Relaxed crystal structures

AlZr4N3 (P63/mmc), relaxed in r2SCAN:
{"group": "P6_3/mmc", "cell": {"a": 3.238, "c": 25.047}, "sites": [["Al", "2c", "1/3", "2/3", 0.25], ["Zr", "4e", 0, 0, 0.1572], ["Zr", "4f", "1/3", "2/3", 0.0547], ["N", "2a", 0, 0, 0], ["N", "4f", "1/3", "2/3", 0.6053]]}

AlHf4N3 (P63/mmc), relaxed in r2SCAN:
{"group": "P6_3/mmc", "cell": {"a": 3.187, "c": 24.76}, "sites": [["Al", "2c", "1/3", "2/3", 0.25], ["Hf", "4e", 0, 0, 0.1578], ["Hf", "4f", "1/3", "2/3", 0.0549], ["N", "2a", 0, 0, 0], ["N", "4f", "1/3", "2/3", 0.6048]]}

AlZr4N3 (P63/mmc), relaxed in PBEsol:
{"group": "P6_3/mmc", "cell": {"a": 3.215, "c": 24.874}, "sites": [["Al", "2c", "1/3", "2/3", 0.25], ["Zr", "4e", 0, 0, 0.1567], ["Zr", "4f", "1/3", "2/3", 0.0544], ["N", "2a", 0, 0, 0], ["N", "4f", "1/3", "2/3", 0.6059]]}

Zr4CN3 (R-3m), relaxed in r2SCAN:
{"group": "R-3m", "cell": {"a": 3.267, "c": 32.015}, "sites": [["Zr", "6c", 0, 0, 0.1258], ["Zr", "6c", 0, 0, 0.3746], ["C", "3a", 0, 0, 0], ["N", "3b", 0, 0, 0.5], ["N", "6c", 0, 0, 0.2484]]}

Nb4CN3 (R-3m), relaxed in r2SCAN:
{"group": "R-3m", "cell": {"a": 3.154, "c": 30.503}, "sites": [["Nb", "6c", 0, 0, 0.1286], ["Nb", "6c", 0, 0, 0.3721], ["C", "3a", 0, 0, 0], ["N", "3b", 0, 0, 0.5], ["N", "6c", 0, 0, 0.2479]]}

Nb4CN3 (Pm-3m), relaxed in r2SCAN:
{"group": "Pm-3m", "cell": {"a": 4.428}, "sites": [["Nb", "1a", 0, 0, 0], ["Nb", "3c", 0, 0.5, 0.5], ["C", "1b", 0.5, 0.5, 0.5], ["N", "3d", 0.5, 0, 0]]}

InZr4N3 (P63/mmc), relaxed in r2SCAN:
{"group": "P6_3/mmc", "cell": {"a": 3.259, "c": 25.593}, "sites": [["In", "2c", "1/3", "2/3", 0.25], ["Zr", "4e", 0, 0, 0.1527], ["Zr", "4f", "1/3", "2/3", 0.0533], ["N", "2a", 0, 0, 0], ["N", "4f", "1/3", "2/3", 0.6028]]}

La4N3H (Cmmm), relaxed in r2SCAN:
{"group": "Cmmm", "cell": {"a": 7.544, "b": 10.467, "c": 3.718}, "sites": [["La", "4g", 0.2657, 0, 0], ["La", "4j", 0, 0.2543, 0.5], ["N", "2c", 0.5, 0, 0.5], ["N", "4e", 0.25, 0.25, 0], ["H", "2d", 0, 0, 0.5]]}

La4N3H (R-3m), relaxed in r2SCAN:
{"group": "R-3m", "cell": {"a": 3.728, "c": 36.981}, "sites": [["La", "6c", 0, 0, 0.1264], ["La", "6c", 0, 0, 0.38], ["H", "3a", 0, 0, 0], ["N", "3b", 0, 0, 0.5], ["N", "6c", 0, 0, 0.2531]]}

Ti4CN3 (R-3m), relaxed in r2SCAN:
{"group": "R-3m", "cell": {"a": 3.008, "c": 29.523}, "sites": [["Ti", "6c", 0, 0, 0.1257], ["Ti", "6c", 0, 0, 0.3748], ["C", "3a", 0, 0, 0], ["N", "3b", 0, 0, 0.5], ["N", "6c", 0, 0, 0.2488]]}

Ti4CN3 (I4/mmm), relaxed in r2SCAN:
{"group": "I4/mmm", "cell": {"a": 4.248, "c": 8.543}, "sites": [["Ti", "4c", 0, 0.5, 0], ["Ti", "4e", 0, 0, 0.2429], ["C", "2a", 0, 0, 0], ["N", "2b", 0, 0, 0.5], ["N", "4d", 0, 0.5, 0.25]]}

Ti4CN3 (I4/mmm), relaxed in r2SCAN-L:
{"group": "I4/mmm", "cell": {"a": 4.252, "c": 8.545}, "sites": [["Ti", "4c", 0, 0.5, 0], ["Ti", "4e", 0, 0, 0.2434], ["C", "2a", 0, 0, 0], ["N", "2b", 0, 0, 0.5], ["N", "4d", 0, 0.5, 0.25]]}
